Relaxed structures: I4/mcm FeSn2(110) on P63/mmc Hf(0001)

1 cell of FeSn2(110) on 6 of Hf(0001), with [001] along [1-100]; the film is strained by +4.1% and +3.0% in the plane and −3.9% along its normal. The learned potential PET-MAD placed the film on the substrate, for up to three pairs of terminations. DFT then relaxed up to 6 Å on each side of the interface, with the rest of the substrate held and the rest of the film rigid, and the same atoms of each slab alone.

The interface (12 Fe, 30 Hf and 24 Sn atoms), relaxed in r2SCAN+rVV10:
66
Lattice="0 5.5126 0 -9.5482 0 0 0 0 38.4" pbc="T T F"
Hf -7.96 0.919 7.286
Hf -4.778 0.919 7.286
Hf -1.595 0.919 7.286
Hf -6.369 3.675 7.286
Hf -3.186 3.675 7.286
Hf -0.003 3.675 7.286
Hf -6.366 1.836 9.707
Hf -3.183 1.836 9.707
Hf -0.001 1.836 9.707
Hf -7.957 4.593 9.707
Hf -4.775 4.593 9.707
Hf -1.592 4.593 9.707
Hf -7.957 0.919 12.269
Hf -4.774 0.919 12.269
Hf -1.591 0.919 12.269
Hf -6.365 3.675 12.269
Hf -3.183 3.675 12.269
Hf 0 3.675 12.269
Hf -3.115 1.826 14.766
Hf -0.068 1.826 14.765
Hf -6.366 1.931 14.831
Hf -7.889 4.582 14.766
Hf -4.842 4.582 14.765
Hf -1.592 4.688 14.831
Hf -8.068 0.901 17.143
Hf -4.665 0.901 17.143
Hf -9.439 3.657 17.143
Hf -3.293 3.657 17.143
Hf -1.592 0.946 17.665
Hf -6.366 3.702 17.665
Sn -6.366 0.921 19.395
Sn -1.592 3.678 19.395
Fe -8.75 2.287 19.68
Fe -3.984 2.288 19.68
Fe -8.758 5.044 19.68
Fe -3.975 5.043 19.68
Sn -1.593 0.923 20.709
Sn -6.367 3.679 20.709
Sn -7.963 0.927 22.109
Sn -4.771 0.928 22.109
Sn -9.545 3.684 22.109
Sn -3.189 3.684 22.109
Sn -1.593 0.928 23.642
Sn -6.367 3.684 23.642
Fe -8.754 2.304 24.446
Fe -3.98 2.304 24.446
Fe -8.754 5.06 24.446
Fe -3.98 5.06 24.446
Sn -6.367 0.926 25.238
Sn -1.593 3.682 25.238
Sn -3.132 0.926 26.674
Sn -0.054 0.926 26.674
Sn -7.906 3.682 26.674
Sn -4.828 3.682 26.674
Sn -6.367 0.926 28.109
Sn -1.593 3.682 28.109
Fe -8.754 2.304 28.901
Fe -3.98 2.304 28.901
Fe -8.754 5.06 28.901
Fe -3.98 5.06 28.901
Sn -1.593 0.926 29.692
Sn -6.367 3.682 29.692
Sn -7.906 0.926 31.128
Sn -4.828 0.926 31.128
Sn -3.132 3.682 31.128
Sn -0.054 3.682 31.128

The strained slab of I4/mcm FeSn2(110) alone (12 Fe and 24 Sn atoms), relaxed in r2SCAN+rVV10:
36
Lattice="0 5.5126 0 -9.5482 0 0 0 0 25.6" pbc="T T F"
Sn -6.367 0.947 6.769
Sn -1.593 3.703 6.769
Fe -8.754 2.324 7.663
Fe -3.98 2.325 7.663
Fe -8.754 5.081 7.663
Fe -3.98 5.08 7.663
Sn -1.593 0.947 8.107
Sn -6.367 3.703 8.107
Sn -7.874 0.946 9.839
Sn -4.86 0.946 9.838
Sn -3.1 3.703 9.839
Sn -0.086 3.703 9.838
Sn -1.593 0.947 11.16
Sn -6.367 3.703 11.16
Fe -8.754 2.325 12.082
Fe -3.98 2.325 12.082
Fe -8.754 5.081 12.082
Fe -3.98 5.081 12.082
Sn -6.367 0.947 12.874
Sn -1.593 3.703 12.874
Sn -3.132 0.947 14.309
Sn -0.054 0.947 14.309
Sn -7.906 3.703 14.309
Sn -4.828 3.703 14.309
Sn -6.367 0.947 15.745
Sn -1.593 3.703 15.745
Fe -8.754 2.325 16.537
Fe -3.98 2.325 16.537
Fe -8.754 5.081 16.537
Fe -3.98 5.081 16.537
Sn -1.593 0.947 17.328
Sn -6.367 3.703 17.328
Sn -7.906 0.947 18.764
Sn -4.828 0.947 18.764
Sn -3.132 3.703 18.764
Sn -0.054 3.703 18.764

The interface (12 Fe, 30 Hf and 24 Sn atoms), relaxed in r2SCAN+rVV10:
66
Lattice="0 5.5126 0 -9.5482 0 0 0 0 38.4" pbc="T T F"
Hf -7.96 0.919 7.034
Hf -4.778 0.919 7.034
Hf -1.595 0.919 7.034
Hf -6.369 3.675 7.034
Hf -3.186 3.675 7.034
Hf -0.003 3.675 7.034
Hf -6.366 1.836 9.455
Hf -3.183 1.836 9.455
Hf -0.001 1.836 9.455
Hf -7.957 4.593 9.455
Hf -4.775 4.593 9.455
Hf -1.592 4.593 9.455
Hf -7.957 0.919 12.018
Hf -4.774 0.919 12.018
Hf -1.591 0.919 12.018
Hf -6.365 3.675 12.018
Hf -3.183 3.675 12.018
Hf 0 3.675 12.018
Hf -6.352 1.856 14.563
Hf -3.201 1.858 14.563
Hf -0.002 1.899 14.573
Hf -7.975 4.614 14.564
Hf -1.578 4.612 14.563
Hf -4.777 4.656 14.573
Hf -7.975 0.943 16.974
Hf -1.582 0.943 16.974
Hf -6.356 3.699 16.975
Hf -3.201 3.7 16.974
Hf -4.779 1.002 17.077
Hf -0.005 3.758 17.077
Sn -7.96 2.713 19.395
Sn -1.606 2.713 19.395
Sn -6.38 5.47 19.395
Sn -3.186 5.47 19.395
Sn -4.784 2.671 20.167
Sn -0.01 5.427 20.167
Fe -7.217 1.258 21.552
Fe -2.357 1.26 21.553
Fe -7.131 4.016 21.553
Fe -2.442 4.014 21.552
Sn -0.013 2.659 22.328
Sn -4.787 5.416 22.328
Sn -6.302 2.65 23.761
Sn -3.274 2.65 23.762
Sn -8.048 5.407 23.762
Sn -1.527 5.406 23.761
Sn -0.013 2.649 25.278
Sn -4.787 5.405 25.278
Fe -7.174 1.271 26.07
Fe -2.4 1.271 26.07
Fe -7.174 4.027 26.07
Fe -2.4 4.027 26.07
Sn -4.787 2.649 26.861
Sn -0.013 5.405 26.861
Sn -8.022 2.649 28.297
Sn -1.551 2.649 28.297
Sn -6.325 5.405 28.297
Sn -3.248 5.405 28.297
Sn -4.787 2.649 29.733
Sn -0.013 5.405 29.733
Fe -7.174 1.271 30.524
Fe -2.4 1.271 30.524
Fe -7.174 4.027 30.524
Fe -2.4 4.027 30.524
Sn -0.013 2.649 31.316
Sn -4.787 5.405 31.316

The strained slab of I4/mcm FeSn2(110) alone (12 Fe and 24 Sn atoms), relaxed in r2SCAN+rVV10:
36
Lattice="0 5.5126 0 -9.5482 0 0 0 0 25.6" pbc="T T F"
Sn -7.952 2.724 6.741
Sn -1.603 2.724 6.74
Sn -6.377 5.48 6.741
Sn -3.178 5.48 6.741
Sn -4.777 2.723 8.091
Sn -0.003 5.479 8.091
Fe -7.165 1.344 9.046
Fe -2.39 1.343 9.046
Fe -7.164 4.1 9.046
Fe -2.391 4.1 9.046
Sn -0.003 2.722 9.694
Sn -4.777 5.478 9.694
Sn -6.282 2.719 11.262
Sn -3.272 2.719 11.262
Sn -8.046 5.475 11.262
Sn -1.508 5.475 11.262
Sn -0.003 2.716 12.726
Sn -4.777 5.472 12.726
Fe -7.164 1.338 13.518
Fe -2.39 1.338 13.518
Fe -7.164 4.094 13.518
Fe -2.39 4.094 13.518
Sn -4.777 2.716 14.309
Sn -0.003 5.472 14.309
Sn -8.012 2.716 15.745
Sn -1.542 2.716 15.745
Sn -6.316 5.472 15.745
Sn -3.238 5.472 15.745
Sn -4.777 2.716 17.181
Sn -0.003 5.472 17.181
Fe -7.164 1.338 17.973
Fe -2.39 1.338 17.973
Fe -7.164 4.094 17.973
Fe -2.39 4.094 17.973
Sn -0.003 2.716 18.764
Sn -4.777 5.472 18.764
